Relaxed structures from a DFT study of an O vacancy near the interface of amorphous HfO2 on amorphous InGaZn4O7

They can include metastable forms and reference structures, such as a clean host or a free molecule. Learned potentials proposed many of the starting structures, and made any amorphous part.

A reaction's end (Ga11HHf40In11O156Zn44, charge +1), relaxed in r2SCAN:
263
Lattice="11 0 0 0 11 0 0 0 26.5684" pbc="T T T"
O 4.393 8.599 0.131
O 10.945 7.109 0.553
O 2.95 6.459 0.655
In 1.472 2.511 0.848
O 6.766 8.96 0.927
O 9.712 9.486 0.885
Zn 7.331 7.1 1.111
Zn 0.142 10.785 1.051
O 6.167 5.541 1.317
Zn 5.89 1.785 1.448
Zn 2.858 8.356 1.44
O 1.867 9.963 1.419
O 1.275 4.472 1.474
O 5.166 10.968 1.526
In 7.981 10.504 1.591
O 10.85 1.567 2.025
Zn 4.417 6.004 1.974
Zn 3.318 0.046 2.147
Zn 10.158 7.915 2.181
O 7.791 1.437 2.304
O 2.619 1.845 2.475
Zn 5.522 9.133 2.511
O 5.389 3.232 2.598
O 8.889 4.121 2.67
Zn 6.914 4.357 2.697
Ga 9.289 2.357 2.769
O 8.413 7.246 2.785
O 4.218 7.793 2.876
Zn 1.456 5.169 3.22
O 3.437 5.405 3.604
O 7.028 9.951 3.589
Zn 0.972 1.823 3.713
In 3.719 3.2 3.744
O 0.099 6.507 3.657
O 10.232 9.172 3.927
O 3.968 10.572 4.013
In 9.036 5.695 4.118
Zn 5.765 0.207 4.415
O 1.699 3.51 4.436
Zn 8.179 8.658 4.424
O 9.93 1.875 4.515
O 7.083 4.867 4.628
Ga 3.589 7.033 4.602
O 2.17 8.356 4.574
Zn 10.093 10.942 4.716
Ga 0.385 7.955 4.776
O 5.011 2.045 5.046
O 1.25 0.294 5.09
Ga 2.717 10.03 5.175
Zn 6.347 3.35 5.468
O 8.258 7.191 5.668
O 5.015 7.366 5.723
Zn 1.028 4.672 5.904
O 10.029 4.946 5.866
Zn 9.534 3.052 6.105
Zn 6.507 6.14 6.075
O 8.858 10.424 6.124
O 2.349 6.085 6.22
O 5.964 10.83 6.425
Ga 1.168 1.336 6.641
O 0.078 7.945 6.589
Zn 4.652 1.309 6.786
O 7.737 2.415 6.768
Zn 5.287 8.952 6.812
O 0.439 2.978 6.926
O 5.33 4.481 6.876
O 3.243 9.493 6.909
Ga 7.641 0.498 6.971
In 9.451 6.561 7.313
Zn 10.142 9.564 7.34
O 2.835 1.128 7.417
Zn 3.713 5.344 7.423
Zn 1.979 7.678 7.54
O 0.11 0.264 7.714
O 7.614 5.52 7.96
In 6.567 3.65 8.415
O 6.234 8.351 8.416
O 5.192 2.022 8.547
Ga 2.634 10.457 8.5
Zn 0.619 3.891 8.698
O 10.693 5.593 8.722
O 3.482 6.897 8.737
O 9.327 8.396 8.727
O 7.643 0.265 8.798
O 2.57 4.164 8.918
O 1.462 9.072 8.908
Zn 3.285 2.379 9.19
Ga 0.202 0.937 9.431
Zn 5.713 0.516 9.618
In 6.735 6.477 9.579
Zn 4.546 8.308 9.657
O 4.147 10.25 9.697
O 2.011 0.819 9.831
O 10.637 2.611 9.793
In 7.646 9.348 9.837
O 5.332 4.927 10.038
In 10.842 8.927 10.244
O 7.338 3.132 10.426
In 3.28 5.577 10.391
O 10.082 10.894 10.392
Zn 8.194 1.352 10.485
Ga 10.289 5.911 10.459
O 8.443 6.102 10.864
O 6.235 8.006 10.916
O 3.987 2.179 11.101
O 0.492 7.149 11.088
O 6.806 0.017 11.17
Zn 5.548 3.406 11.362
In 3.269 0.105 11.539
O 8.944 8.88 11.499
Zn 8.437 4.265 11.62
O 3.733 7.328 11.573
Zn 10.739 2.612 11.746
O 10.475 4.554 11.716
O 1.619 9.916 12.017
Zn 2.024 8.04 12.098
O 2.387 4.802 12.169
Zn 9.396 10.635 12.249
O 9.084 1.614 12.316
Zn 2.606 2.855 12.26
H 4.881 9.591 12.346
Zn 8.271 7.377 12.503
Ga 5.183 8.03 12.562
O 1.053 1.839 12.917
Zn 6.236 10.909 13.023
Zn 0.557 5.527 13.066
O 5.183 4.026 13.195
O 4.266 0.55 13.399
O 6.512 7.034 13.427
O 8.242 4.153 13.551
O 1.431 7.196 13.732
Zn 1.015 10.842 13.722
Zn 3.523 4.938 13.793
O 6.65 1.707 13.908
Ga 8.365 2.335 13.918
O 9.56 6.679 13.852
O 10.181 9.985 13.883
Zn 6.532 5.102 13.978
O 3.008 2.96 14.274
Zn 10.734 8.142 14.314
O 7.098 9.649 14.277
O 10.977 4.291 14.618
O 4.474 8.264 14.577
Hf 4.9 2.255 14.731
O 2.191 9.752 14.939
Zn 4.093 10.261 14.915
Hf 1.137 2.671 14.974
O 9.403 1.563 15.219
Hf 9.306 5.27 15.325
Hf 2.554 7.71 15.409
Hf 8.719 10.34 15.373
O 3.063 5.73 15.461
Hf 6.508 7.864 15.503
O 0.979 0.844 15.571
O 7.289 5.916 15.613
O 5.099 3.797 16.032
O 4.741 0.77 16.113
O 0.634 7.924 16.134
O 8.438 8.369 16.093
O 8.213 3.765 16.211
O 7.543 0.503 16.537
O 10.237 9.991 16.617
O 1.882 3.296 16.75
O 5.804 9.158 16.927
Hf 1.297 10.278 16.883
O 5.368 6.611 16.971
O 9.815 6.036 17.107
Hf 8.759 2.086 17.243
Hf 3.385 4.651 17.202
O 2.905 8.78 17.179
Hf 6.634 4.732 17.379
Hf 10.092 8.033 17.472
Hf 5.874 0.107 17.711
O 1.961 0.705 18.063
O 10.279 3.527 18.053
Hf 4.48 7.944 18.185
O 10.188 1.03 18.291
O 7.263 2.893 18.334
O 2.987 6.268 18.341
Hf 0.925 2.31 18.511
O 4.918 4.288 18.51
O 0.339 9.374 18.647
O 7.698 5.827 18.729
O 8.736 8.676 18.902
O 7.524 0.322 19.006
O 4.777 9.884 18.984
O 5.104 1.502 19.213
O 2.344 3.831 19.157
Hf 9.588 5.126 19.187
O 0.263 6.817 19.291
Hf 9.374 10.609 19.58
O 5.634 7.422 19.828
Hf 4.204 3.237 20.104
Hf 1.827 5.678 20.112
Hf 7.231 2.009 20.346
Hf 7.665 7.697 20.306
O 8.675 3.647 20.379
Hf 1.08 8.79 20.394
O 0.662 2.003 20.503
O 2.405 10.323 20.571
Hf 4.367 10.977 20.573
O 10.969 4.666 20.729
O 2.733 7.565 20.657
O 9.011 1.137 20.845
O 8.983 6.403 20.938
O 5.907 3.434 21.109
O 10.889 10.354 21.057
O 3.35 1.68 21.192
O 3.551 4.969 21.202
O 8.366 9.519 21.277
O 6.177 0.521 21.429
Hf 10.048 2.755 21.565
Hf 4.695 7.382 21.68
Hf 1.595 0.729 21.864
O 4.71 9.449 21.9
O 10.964 7.981 22.052
O 6.712 7.995 22.162
O 1.398 5.92 22.324
Hf 10.202 5.907 22.498
O 5.752 5.886 22.629
O 7.838 2.534 22.655
Hf 6.596 10.044 22.729
O 10.841 1.153 22.943
O 1.709 3.208 22.931
Hf 9.902 9.867 22.86
Hf 6.539 4.071 22.99
O 1.618 9.721 23.017
O 10.294 3.95 23.202
Hf 2.926 4.639 23.151
O 3.579 7.288 23.371
O 8.272 5.485 23.453
Hf 1.551 7.701 23.459
O 4.616 3.474 23.631
O 8.291 10.886 23.554
O 2.373 0.974 23.801
O 8.851 8.255 23.772
Hf 7.109 7.081 24.103
O 5.728 0.587 24.227
Hf 0.53 2.456 24.502
O 10.957 6.722 24.473
O 6.066 8.891 24.508
Hf 7.752 1.498 24.66
O 10.77 9.688 24.759
Hf 4.068 1.875 24.864
Zn 9.136 4.135 24.906
O 2.449 5.668 24.851
O 7.182 3.567 24.978
Hf 1.843 10.418 25.033
O 9.541 2.088 25.106
O 5.602 6.099 25.247
O 2.139 8.394 25.287
Hf 3.909 7.141 25.476
O 2.396 2.917 25.576
Hf 9.85 8.1 25.65
O 10.98 4.103 25.735
O 3.67 0.021 25.777
O 8.182 7.013 25.914
O 0.814 0.887 26.056
Hf 5.56 10.171 26.074
O 7.292 0.368 26.31
Zn 5.908 4.39 26.275
O 5.114 2.592 26.388
Hf 1.089 5.639 26.407

A reaction's end (Ga11HHf40In11O156Zn44, charge +1), relaxed in r2SCAN:
263
Lattice="11 0 0 0 11 0 0 0 26.5684" pbc="T T T"
O 4.409 8.624 0.075
O 2.97 6.47 0.619
O 10.954 7.131 0.553
In 1.482 2.543 0.856
O 6.774 8.985 0.903
O 9.715 9.505 0.895
Zn 0.13 10.819 1.046
Zn 7.331 7.123 1.111
O 6.172 5.561 1.31
O 1.884 10.001 1.306
Zn 2.869 8.386 1.373
Zn 5.878 1.819 1.457
O 1.297 4.507 1.471
O 5.177 10.994 1.509
In 7.981 10.529 1.587
Zn 4.405 5.988 1.948
O 10.847 1.594 2.015
Zn 3.319 0.069 2.116
Zn 10.155 7.921 2.193
O 7.774 1.462 2.295
O 2.61 1.856 2.483
Zn 5.539 9.168 2.489
O 5.348 3.279 2.582
O 8.877 4.133 2.666
Zn 6.901 4.371 2.7
Ga 9.28 2.37 2.767
O 8.404 7.257 2.785
O 4.233 7.821 2.8
Zn 1.442 5.187 3.236
O 3.425 5.451 3.613
O 7.04 9.965 3.583
Zn 0.957 1.837 3.726
O 0.077 6.505 3.659
In 3.703 3.223 3.761
O 10.243 9.165 3.928
O 3.961 10.553 3.971
In 9.015 5.7 4.126
Zn 5.752 0.22 4.394
O 1.686 3.532 4.435
Zn 8.179 8.662 4.436
O 9.925 1.863 4.501
Ga 3.655 7.112 4.508
O 2.169 8.332 4.549
O 7.063 4.865 4.626
Zn 10.103 10.929 4.727
Ga 0.381 7.938 4.792
O 4.991 2.049 5.039
O 1.248 0.293 5.091
Ga 2.71 10.021 5.149
Zn 6.335 3.349 5.484
O 8.243 7.185 5.676
O 5.034 7.401 5.672
Zn 0.989 4.648 5.94
O 10.001 4.928 5.862
Zn 9.517 3.035 6.102
Zn 6.491 6.138 6.088
O 8.893 10.41 6.149
O 2.275 6.025 6.371
O 5.981 10.835 6.387
O 0.042 7.921 6.593
Ga 1.16 1.306 6.667
O 7.734 2.399 6.749
Zn 4.636 1.288 6.781
Zn 5.319 8.98 6.765
O 0.403 2.937 6.925
O 5.341 4.514 6.878
O 3.265 9.492 6.851
Ga 7.652 0.486 6.965
In 9.44 6.537 7.325
O 2.825 1.124 7.442
Zn 10.148 9.538 7.403
Zn 3.669 5.235 7.474
Zn 1.912 7.555 7.613
O 0.181 0.195 7.772
O 7.633 5.491 7.987
O 6.343 8.29 8.338
In 6.575 3.637 8.417
O 5.218 2.021 8.499
Ga 2.64 10.402 8.451
Zn 0.659 3.834 8.706
O 10.7 5.528 8.709
O 7.673 0.23 8.782
O 9.383 8.362 8.813
O 2.614 4.062 8.916
O 3.491 6.821 8.871
O 1.498 8.987 8.905
Zn 3.311 2.263 9.272
Zn 4.611 8.299 9.415
Ga 0.296 0.851 9.506
O 4.249 10.201 9.462
Zn 5.712 0.546 9.616
In 6.721 6.45 9.597
O 10.745 2.536 9.829
In 7.662 9.323 9.835
O 2.092 0.653 9.917
O 5.373 4.863 10.047
In 10.93 8.901 10.344
Zn 8.268 1.309 10.446
O 7.377 3.07 10.407
In 3.306 5.422 10.45
Ga 10.28 5.848 10.438
O 10.071 10.854 10.41
O 8.425 6.072 10.864
O 6.019 8.014 10.869
O 6.822 0.006 11.132
O 4.128 2.053 11.093
O 0.486 7.049 11.117
Zn 5.584 3.342 11.375
In 3.422 10.569 11.548
Zn 8.428 4.192 11.608
O 8.836 8.884 11.596
O 10.412 4.495 11.706
Zn 10.802 2.582 11.779
O 1.451 9.673 11.943
O 2.26 4.518 12.088
Zn 2.071 7.847 12.13
O 3.725 6.76 12.155
O 9.099 1.612 12.344
Zn 2.73 2.572 12.293
Zn 9.428 10.644 12.276
Zn 8.315 7.251 12.491
Ga 5.046 8.057 12.55
Zn 6.121 0.186 12.886
O 1.057 1.716 12.961
Zn 0.571 5.412 13.037
O 5.168 4.041 13.191
H 7.538 9.297 13.308
O 4.259 0.549 13.437
O 6.532 7.16 13.441
O 8.222 4.158 13.55
Zn 3.501 5.115 13.557
Zn 1.041 10.783 13.65
O 1.386 7.1 13.785
O 6.643 1.79 13.922
Ga 8.384 2.338 13.947
Zn 6.511 5.16 13.907
O 9.557 6.642 13.865
O 10.198 9.957 13.917
O 7.198 9.849 14.031
O 3.009 2.945 14.285
Zn 10.736 8.098 14.315
O 10.954 4.224 14.605
O 4.515 8.337 14.622
Hf 4.885 2.322 14.752
O 2.17 9.734 14.897
Zn 4.067 10.303 14.946
Hf 1.15 2.629 14.963
O 9.427 1.557 15.254
Hf 9.286 5.213 15.29
O 3.126 5.737 15.396
Hf 2.557 7.698 15.398
Hf 8.828 10.358 15.444
O 0.99 0.832 15.638
O 7.253 5.877 15.601
Hf 6.46 7.791 15.564
O 8.385 8.408 16.005
O 4.738 0.81 16.144
O 5.1 3.818 16.072
O 8.187 3.722 16.207
O 0.654 7.92 16.158
O 7.529 0.489 16.498
O 1.881 3.305 16.747
O 10.26 9.961 16.702
O 5.825 9.181 16.942
Hf 1.33 10.274 16.908
O 5.378 6.649 16.983
Hf 3.38 4.671 17.144
O 9.762 6.019 17.054
O 2.936 8.824 17.144
Hf 8.742 2.073 17.287
Hf 6.635 4.734 17.388
Hf 10.162 7.96 17.529
Hf 5.872 0.13 17.7
O 1.99 0.693 18.107
O 10.26 3.512 18.06
Hf 4.467 7.985 18.198
O 10.219 1.02 18.29
O 2.966 6.304 18.281
O 7.277 2.962 18.37
Hf 0.942 2.312 18.488
O 4.905 4.351 18.502
O 7.699 5.878 18.728
O 0.436 9.305 18.685
O 8.758 8.705 18.877
O 7.571 0.421 18.957
O 4.768 9.925 18.991
O 2.336 3.863 19.145
O 0.175 6.712 19.146
O 5.128 1.544 19.216
Hf 9.586 5.127 19.167
Hf 9.376 10.634 19.594
O 5.634 7.449 19.817
Hf 4.21 3.291 20.084
Hf 1.812 5.704 20.064
Hf 7.676 7.705 20.267
Hf 7.243 2.065 20.369
O 8.677 3.692 20.418
O 0.68 2.049 20.493
Hf 1.155 8.911 20.472
Hf 4.405 0.043 20.584
O 2.747 7.598 20.598
O 2.443 10.414 20.63
O 10.973 4.697 20.727
O 9.023 1.182 20.843
O 8.994 6.434 20.926
O 5.905 3.49 21.106
O 10.897 10.428 21.062
O 3.388 1.746 21.209
O 3.526 4.996 21.184
O 8.376 9.553 21.258
O 6.217 0.55 21.422
Hf 10.073 2.793 21.562
Hf 4.71 7.42 21.672
Hf 1.62 0.834 21.894
O 4.746 9.485 21.884
O 10.979 8.009 22.034
O 6.739 8.005 22.135
O 1.4 5.952 22.303
Hf 10.2 5.937 22.483
O 5.735 5.923 22.623
O 7.809 2.56 22.656
Hf 6.647 10.049 22.698
O 1.689 3.184 22.898
Hf 9.942 9.907 22.876
O 10.844 1.193 22.955
Hf 6.527 4.111 22.993
O 1.582 9.741 23.019
Hf 2.895 4.637 23.12
O 10.293 3.986 23.205
O 8.267 5.516 23.437
O 3.578 7.361 23.354
Hf 1.544 7.713 23.472
O 8.316 10.923 23.54
O 4.601 3.511 23.626
O 2.394 0.986 23.82
O 8.865 8.295 23.768
Hf 7.126 7.114 24.096
O 5.735 0.632 24.225
Hf 0.51 2.485 24.523
O 10.948 6.748 24.469
O 6.102 8.932 24.478
Hf 7.747 1.526 24.645
O 2.436 5.704 24.805
O 10.77 9.729 24.785
Hf 4.076 1.907 24.867
Zn 9.129 4.174 24.906
O 7.183 3.6 24.975
O 9.535 2.126 25.112
Hf 1.853 10.441 25.065
O 5.618 6.125 25.231
O 2.129 8.409 25.296
Hf 3.922 7.156 25.443
O 2.39 2.962 25.567
O 10.972 4.141 25.738
Hf 9.854 8.13 25.66
O 3.686 0.058 25.784
O 8.189 7.037 25.909
Hf 5.579 10.204 26.05
O 0.815 0.928 26.053
O 7.312 0.386 26.294
Zn 5.922 4.418 26.276
O 5.116 2.626 26.391
Hf 1.097 5.666 26.399

A reaction's end (Ga11HHf40In11O156Zn44, charge +1), relaxed in r2SCAN:
263
Lattice="11 0 0 0 11 0 0 0 26.5684" pbc="T T T"
O 4.399 8.617 0.121
O 10.952 7.118 0.548
O 2.962 6.474 0.646
In 1.476 2.515 0.858
O 6.779 8.977 0.911
O 9.721 9.496 0.878
Zn 7.334 7.113 1.106
Zn 0.157 10.789 1.053
O 6.174 5.551 1.315
Zn 5.889 1.803 1.444
Zn 2.862 8.371 1.417
O 1.294 4.482 1.478
O 1.869 9.97 1.467
O 5.168 10.984 1.523
In 7.992 10.521 1.578
O 10.853 1.575 2.028
Zn 4.416 6.002 1.959
Zn 3.326 0.057 2.166
Zn 10.164 7.92 2.178
O 7.789 1.448 2.306
O 2.62 1.854 2.491
Zn 5.54 9.155 2.493
O 5.379 3.252 2.594
O 8.89 4.126 2.676
Zn 6.915 4.365 2.699
Ga 9.291 2.362 2.773
O 8.417 7.25 2.783
O 4.244 7.809 2.849
Zn 1.457 5.177 3.23
O 3.439 5.434 3.618
O 7.045 9.96 3.584
Zn 0.973 1.833 3.726
O 0.099 6.509 3.658
In 3.719 3.217 3.754
O 10.241 9.172 3.926
O 3.987 10.565 4.021
In 9.036 5.7 4.124
Zn 5.784 0.226 4.4
O 1.702 3.525 4.448
Zn 8.186 8.653 4.417
O 9.936 1.873 4.517
O 7.081 4.868 4.632
Ga 3.643 7.082 4.553
O 2.186 8.344 4.588
Zn 10.101 10.937 4.724
Ga 0.393 7.954 4.777
O 5.013 2.051 5.046
O 1.26 0.292 5.098
Ga 2.727 10.029 5.18
Zn 6.35 3.353 5.478
O 8.255 7.191 5.673
O 5.034 7.379 5.713
Zn 1.017 4.67 5.931
O 10.022 4.945 5.871
Zn 9.534 3.051 6.109
Zn 6.511 6.134 6.091
O 8.884 10.427 6.147
O 2.32 6.063 6.325
O 5.993 10.844 6.412
O 0.065 7.935 6.582
Ga 1.167 1.332 6.652
Zn 4.652 1.297 6.781
O 7.743 2.415 6.774
Zn 5.344 8.98 6.751
O 0.428 2.968 6.933
O 5.336 4.493 6.886
O 3.284 9.5 6.9
Ga 7.664 0.501 6.986
In 9.45 6.56 7.324
O 2.836 1.131 7.425
Zn 10.162 9.552 7.367
Zn 3.692 5.285 7.463
Zn 1.951 7.623 7.571
O 0.137 0.245 7.736
O 7.62 5.508 7.976
In 6.57 3.635 8.421
O 6.322 8.341 8.356
O 5.205 2.007 8.534
Ga 2.634 10.44 8.477
Zn 0.629 3.875 8.711
O 10.691 5.572 8.732
O 7.662 0.255 8.813
O 9.369 8.379 8.758
O 2.591 4.128 8.905
O 3.494 6.886 8.851
O 1.472 9.04 8.882
Zn 3.295 2.339 9.208
Ga 0.219 0.909 9.458
Zn 4.619 8.345 9.458
Zn 5.721 0.521 9.629
In 6.727 6.44 9.601
O 4.17 10.238 9.636
O 10.673 2.587 9.81
In 7.665 9.32 9.83
O 2.028 0.762 9.851
O 5.335 4.875 10.033
In 10.905 8.911 10.295
O 7.341 3.103 10.43
In 3.283 5.5 10.43
O 10.106 10.858 10.419
Zn 8.191 1.326 10.505
Ga 10.278 5.89 10.467
O 8.427 6.105 10.879
O 6.053 7.967 10.862
O 4.024 2.104 11.094
O 0.512 7.102 11.104
O 6.791 10.962 11.175
Zn 5.557 3.363 11.379
O 8.912 8.854 11.506
In 3.298 10.997 11.527
Zn 8.411 4.251 11.629
O 10.414 4.522 11.719
Zn 10.754 2.593 11.765
O 1.631 9.772 11.963
O 2.244 4.637 12.088
O 3.718 6.828 12.119
Zn 2.068 7.916 12.162
H 4.599 9.428 12.25
O 9.079 1.592 12.322
Zn 2.646 2.748 12.285
Zn 9.369 10.607 12.259
Zn 8.298 7.358 12.542
Ga 5.144 7.947 12.584
O 1.05 1.745 12.914
Zn 6.25 10.934 13.042
Zn 0.519 5.469 13.078
O 5.144 4.043 13.175
O 4.299 0.491 13.373
O 6.541 7.043 13.43
O 8.217 4.148 13.561
Zn 3.515 5.172 13.55
Zn 1.018 10.798 13.686
O 1.387 7.134 13.79
O 6.634 1.738 13.878
Ga 8.362 2.33 13.924
O 9.573 6.652 13.866
O 10.186 9.958 13.88
Zn 6.504 5.094 13.988
O 3.008 2.918 14.262
O 7.103 9.658 14.265
Zn 10.733 8.121 14.351
O 10.95 4.235 14.615
O 4.498 8.277 14.622
Hf 4.885 2.285 14.721
O 2.181 9.72 14.904
Zn 4.086 10.258 14.918
Hf 1.154 2.643 14.961
O 9.393 1.542 15.221
Hf 9.297 5.243 15.331
O 3.105 5.714 15.38
Hf 2.566 7.689 15.429
Hf 8.725 10.338 15.372
Hf 6.51 7.863 15.513
O 0.985 0.826 15.574
O 7.285 5.908 15.616
O 5.127 3.797 16.026
O 4.737 0.776 16.099
O 8.446 8.364 16.084
O 8.204 3.747 16.215
O 0.653 7.933 16.172
O 7.53 0.502 16.522
O 10.236 9.986 16.623
O 1.888 3.296 16.736
Hf 1.298 10.272 16.877
O 5.366 6.621 16.968
O 5.829 9.16 16.95
Hf 3.394 4.658 17.132
O 9.812 6.031 17.099
O 2.923 8.811 17.168
Hf 8.745 2.072 17.256
Hf 6.635 4.74 17.384
Hf 10.095 8.027 17.482
Hf 5.868 0.117 17.697
O 1.959 0.702 18.063
O 10.275 3.527 18.057
Hf 4.481 7.958 18.185
O 10.194 1.033 18.287
O 7.267 2.92 18.349
O 2.962 6.274 18.265
Hf 0.931 2.315 18.498
O 4.905 4.308 18.486
O 7.702 5.848 18.73
O 0.338 9.38 18.658
O 8.733 8.694 18.897
O 7.54 0.362 18.984
O 4.777 9.9 18.984
O 2.337 3.84 19.149
O 5.106 1.517 19.205
Hf 9.592 5.131 19.18
O 0.245 6.814 19.263
Hf 9.378 10.621 19.577
O 5.638 7.429 19.821
Hf 4.201 3.257 20.081
Hf 1.831 5.691 20.07
Hf 7.234 2.029 20.35
Hf 7.667 7.703 20.295
O 8.676 3.667 20.392
Hf 1.093 8.814 20.397
O 0.667 2.018 20.498
Hf 4.372 -0.001 20.567
O 2.755 7.581 20.589
O 2.411 10.342 20.567
O 10.975 4.68 20.724
O 9.014 1.151 20.845
O 8.991 6.419 20.932
O 5.9 3.454 21.101
O 10.895 10.376 21.057
O 3.351 1.701 21.183
O 3.55 4.995 21.175
O 8.368 9.533 21.273
O 6.184 0.532 21.421
Hf 10.057 2.767 21.558
Hf 4.694 7.401 21.667
Hf 1.6 0.748 21.856
O 4.712 9.465 21.893
O 10.964 8.004 22.05
O 6.714 8.005 22.152
O 1.403 5.956 22.303
Hf 10.212 5.916 22.48
O 5.738 5.903 22.626
O 7.824 2.543 22.652
Hf 6.598 10.055 22.721
O 10.849 1.174 22.941
O 1.718 3.246 22.942
Hf 9.896 9.885 22.851
Hf 6.536 4.089 22.981
O 1.64 9.735 23.005
Hf 2.937 4.678 23.13
O 10.296 3.964 23.197
O 8.268 5.501 23.438
O 3.567 7.304 23.354
Hf 1.537 7.72 23.467
O 4.615 3.497 23.629
O 8.29 10.903 23.551
O 2.375 1.002 23.793
O 8.842 8.279 23.775
Hf 7.111 7.094 24.095
O 5.726 0.603 24.224
Hf 0.535 2.477 24.5
O 10.951 6.731 24.467
O 6.059 8.903 24.499
Hf 7.752 1.519 24.651
O 10.783 9.688 24.74
O 2.448 5.689 24.843
Hf 4.066 1.899 24.861
Zn 9.137 4.155 24.898
O 7.185 3.588 24.971
Hf 1.848 10.439 25.014
O 9.543 2.106 25.097
O 5.603 6.116 25.243
O 2.145 8.418 25.289
Hf 3.914 7.162 25.462
O 2.395 2.927 25.591
Hf 9.851 8.11 25.645
O 10.979 4.119 25.736
O 3.669 0.039 25.773
O 8.186 7.018 25.909
O 0.817 0.892 26.054
Hf 5.562 10.192 26.062
O 7.292 0.389 26.306
Zn 5.915 4.408 26.269
O 5.119 2.61 26.384
Hf 1.096 5.645 26.407
